Relaxed structures: Fm-3m SrF2(110) on I41/amd Mg2NF(001)

3 cells of SrF2(110) on 4 of Mg2NF(001), with [001] along [110]; the film is strained by +1.8% and −4.0% in the plane and +1.2% along its normal. The learned potential PET-MAD placed the film on the substrate, for up to three pairs of terminations. DFT then relaxed up to 6 Å on each side of the interface, with the rest of the substrate held and the rest of the film rigid, and the same atoms of each slab alone.

The interface (86 F, 64 Mg, 32 N and 27 Sr atoms), relaxed in r2SCAN+rVV10:
209
Lattice="4.1561 4.1561 0 -8.3123 8.3123 0 0 0 50.4" pbc="T T F"
F -0.002 2.078 6.744
Mg 2.074 2.078 6.682
F -4.158 6.234 6.744
Mg -2.082 6.234 6.682
F -0.002 6.234 6.744
Mg 2.074 6.234 6.682
F -4.158 10.39 6.744
Mg -2.082 10.39 6.682
N -2.082 4.156 7.013
N 2.074 4.156 7.013
N -6.238 8.312 7.013
N -2.082 8.312 7.013
Mg -0.003 4.154 7.27
Mg 4.153 4.154 7.27
Mg -4.159 8.31 7.27
Mg -0.003 8.31 7.27
Mg -2.08 4.155 9.109
Mg 2.076 4.155 9.109
Mg -6.236 8.312 9.109
Mg -2.08 8.312 9.109
F 2.077 2.076 9.542
N -0.002 4.156 9.485
N 4.155 4.156 9.485
F -2.08 6.233 9.542
F 2.077 6.233 9.542
N -4.158 8.312 9.485
N -0.002 8.312 9.485
F -2.079 10.389 9.542
Mg -0.002 2.077 9.874
Mg -4.158 6.234 9.874
Mg -0.002 6.234 9.874
Mg -4.158 10.39 9.874
Mg 0 0 11.617
Mg -4.156 4.156 11.617
Mg 0 4.156 11.617
Mg -4.156 8.312 11.617
N 0 2.078 11.985
F -2.078 4.156 11.985
F 2.078 4.156 11.985
N -4.156 6.234 11.985
N 0 6.234 11.985
F -6.234 8.312 11.985
F -2.078 8.312 11.985
N -4.156 10.39 11.985
Mg -2.078 2.078 12.354
Mg 2.078 2.078 12.354
Mg -6.234 6.234 12.354
Mg -2.078 6.234 12.354
Mg 0 2.078 14.113
Mg -4.156 6.234 14.113
Mg 0 6.234 14.113
Mg -4.156 10.39 14.113
F 0 0 14.482
N -2.078 2.078 14.482
N 2.078 2.078 14.482
F -4.156 4.156 14.482
F 0 4.156 14.482
N -6.234 6.234 14.482
N -2.078 6.234 14.482
F -4.156 8.312 14.482
Mg -2.078 4.156 14.851
Mg 2.078 4.156 14.851
Mg -6.234 8.312 14.851
Mg -2.078 8.312 14.851
Mg -2.078 2.078 16.61
Mg 2.078 2.078 16.61
Mg -6.234 6.234 16.61
Mg -2.078 6.234 16.61
F 0 2.078 16.978
N -2.078 4.156 16.978
N 2.078 4.156 16.978
F -4.156 6.234 16.978
F 0 6.234 16.978
N -6.234 8.312 16.978
N -2.078 8.312 16.978
F -4.156 10.39 16.978
Mg 0 0 17.347
Mg -4.156 4.156 17.347
Mg 0 4.156 17.347
Mg -4.156 8.312 17.347
Mg -2.078 4.156 19.106
Mg 2.078 4.156 19.106
Mg -6.234 8.312 19.106
Mg -2.078 8.312 19.106
N 0 0 19.475
F -2.078 2.078 19.475
F 2.078 2.078 19.475
N -4.156 4.156 19.475
N 0 4.156 19.475
F -6.234 6.234 19.475
F -2.078 6.234 19.475
N -4.156 8.312 19.475
Mg 0 2.078 19.844
Mg -4.156 6.234 19.844
Mg 0 6.234 19.844
Mg -4.156 10.39 19.844
Mg -4.128 4.143 21.594
Mg -0.022 4.173 21.607
Mg 4.138 4.17 21.585
Mg -4.142 8.294 21.608
F 2.076 4.178 21.874
F -2.088 8.29 21.877
N -4.147 10.397 21.924
N -0.019 2.086 21.988
F -2.068 4.161 21.962
N -4.162 6.207 21.992
N 0.017 6.242 22.053
F -6.231 8.303 22.144
Mg 2.063 2.161 22.268
Mg -2.071 10.302 22.319
Mg -2.061 6.238 22.428
Mg -2.084 2.085 22.46
Mg -4.175 10.395 24.021
Mg 0.04 2.089 24.174
Mg -4.18 6.197 24.171
Mg 0.01 6.264 24.332
Mg -6.202 8.345 24.303
F -4.185 8.306 24.325
N -6.206 10.384 24.326
N -2.104 6.266 24.513
N -2.131 10.408 24.471
N -2.02 2.072 24.645
F -8.257 8.293 24.59
F 0.057 4.16 24.828
Mg 2.127 4.009 24.98
F -4.181 4.192 25.005
Mg -2.268 8.318 25.006
Mg -1.981 4.25 25.056
F 2.642 3.665 26.914
F -2.592 8.762 26.972
F -1.966 4.277 27.064
Sr -7.207 7.226 27.135
F 0.682 1.276 27.327
Sr -1.647 1.876 27.337
F 0.137 6.389 27.38
F -4.857 6.913 27.375
Sr -4.361 4.593 27.473
F -4.07 10.428 29.105
Sr 1.792 2.441 29.155
Sr -3.753 8 29.232
F -0.628 2.888 29.308
F 1.543 4.89 29.308
Sr -0.892 5.299 29.269
F -6.193 8.309 29.28
F -3.31 5.578 29.372
F -1.306 7.75 29.369
F 0.812 1.468 31.306
Sr -1.622 1.777 31.347
F 2.852 3.46 31.296
F 0.089 6.277 31.336
F -4.738 7.004 31.33
Sr -7.189 7.332 31.313
F -2.731 9.059 31.321
F -1.955 4.229 31.358
Sr -4.408 4.567 31.39
Sr 1.827 2.478 33.392
F -0.619 2.803 33.392
F 1.502 4.926 33.392
Sr -0.944 5.249 33.392
F -3.39 5.574 33.392
F -1.268 7.697 33.392
Sr -3.715 8.02 33.392
F -6.16 8.344 33.392
F -4.039 10.468 33.392
F 0.81 1.463 35.459
Sr -1.637 1.786 35.459
F 2.845 3.495 35.459
F -1.961 4.233 35.459
Sr -4.407 4.556 35.459
F 0.074 6.266 35.459
F -4.732 7.004 35.459
Sr -7.178 7.327 35.459
F -2.697 9.037 35.459
Sr 1.827 2.478 37.525
F -0.619 2.803 37.525
F 1.502 4.926 37.525
Sr -0.944 5.249 37.525
F -3.39 5.574 37.525
F -1.268 7.697 37.525
Sr -3.715 8.02 37.525
F -6.16 8.344 37.525
F -4.039 10.468 37.525
F 0.815 1.467 39.602
Sr -1.637 1.786 39.568
F 2.843 3.493 39.604
F -1.956 4.238 39.602
Sr -4.408 4.557 39.568
F 0.072 6.264 39.604
F -4.726 7.009 39.602
Sr -7.178 7.328 39.568
F -2.699 9.035 39.604
F -0.617 2.803 41.624
F 1.503 4.923 41.627
F -3.388 5.573 41.624
F -1.268 7.694 41.627
F -6.158 8.344 41.624
F -4.038 10.465 41.627
Sr 1.827 2.477 41.724
Sr -0.943 5.248 41.724
Sr -3.714 8.019 41.724
Sr -1.634 1.785 43.562
Sr -4.405 4.556 43.562
Sr -7.176 7.326 43.562
F 0.746 1.395 43.709
F 2.916 3.563 43.717
F -2.025 4.165 43.709
F 0.145 6.334 43.717
F -4.796 6.936 43.709
F -2.626 9.104 43.717

The strained slab of Fm-3m SrF2(110) alone (54 F and 27 Sr atoms), relaxed in r2SCAN+rVV10:
81
Lattice="4.1561 4.1561 0 -8.3123 8.3123 0 0 0 30.24" pbc="T T F"
F 0.745 1.379 6.867
F 2.916 3.548 6.862
F -2.026 4.15 6.867
F 0.145 6.319 6.862
F -4.797 6.921 6.867
F -2.626 9.09 6.862
Sr -1.634 1.771 7.018
Sr -4.405 4.541 7.018
Sr -7.175 7.312 7.018
Sr 1.828 2.464 8.851
Sr -0.943 5.235 8.851
Sr -3.714 8.005 8.851
F -0.615 2.791 8.951
F 1.503 4.91 8.951
F -3.386 5.561 8.951
F -1.268 7.681 8.951
F -6.157 8.332 8.951
F -4.038 10.451 8.951
F 0.814 1.452 10.979
Sr -1.637 1.772 11.01
F 2.842 3.478 10.978
F -1.957 4.223 10.979
Sr -4.407 4.542 11.01
F 0.071 6.249 10.978
F -4.727 6.994 10.979
Sr -7.178 7.313 11.01
F -2.7 9.02 10.978
Sr 1.826 2.464 13.053
F -0.619 2.788 13.053
F 1.502 4.912 13.053
Sr -0.944 5.234 13.053
F -3.39 5.559 13.053
F -1.269 7.682 13.053
Sr -3.715 8.005 13.053
F -6.161 8.33 13.053
F -4.04 10.453 13.053
F 0.809 1.448 15.12
Sr -1.637 1.771 15.12
F 2.844 3.481 15.12
F -1.961 4.219 15.12
Sr -4.408 4.542 15.12
F 0.073 6.252 15.12
F -4.732 6.99 15.12
Sr -7.178 7.313 15.12
F -2.697 9.023 15.12
Sr 1.826 2.464 17.186
F -0.619 2.788 17.186
F 1.502 4.912 17.186
Sr -0.944 5.234 17.186
F -3.39 5.559 17.186
F -1.269 7.682 17.186
Sr -3.715 8.005 17.186
F -6.161 8.33 17.186
F -4.04 10.453 17.186
Sr -1.637 1.772 19.229
Sr -4.408 4.543 19.229
Sr -7.179 7.314 19.229
F 0.815 1.453 19.263
F 2.842 3.479 19.265
F -1.956 4.223 19.263
F 0.071 6.249 19.265
F -4.727 6.994 19.263
F -2.699 9.02 19.265
F -0.617 2.788 21.285
F 1.503 4.909 21.288
F -3.388 5.559 21.285
F -1.268 7.68 21.288
F -6.159 8.329 21.285
F -4.039 10.45 21.288
Sr 1.827 2.463 21.385
Sr -0.944 5.233 21.385
Sr -3.714 8.004 21.385
Sr -1.635 1.77 23.223
Sr -4.405 4.541 23.223
Sr -7.176 7.312 23.223
F 0.745 1.38 23.37
F 2.916 3.548 23.378
F -2.025 4.151 23.37
F 0.145 6.319 23.378
F -4.796 6.922 23.37
F -2.626 9.09 23.378
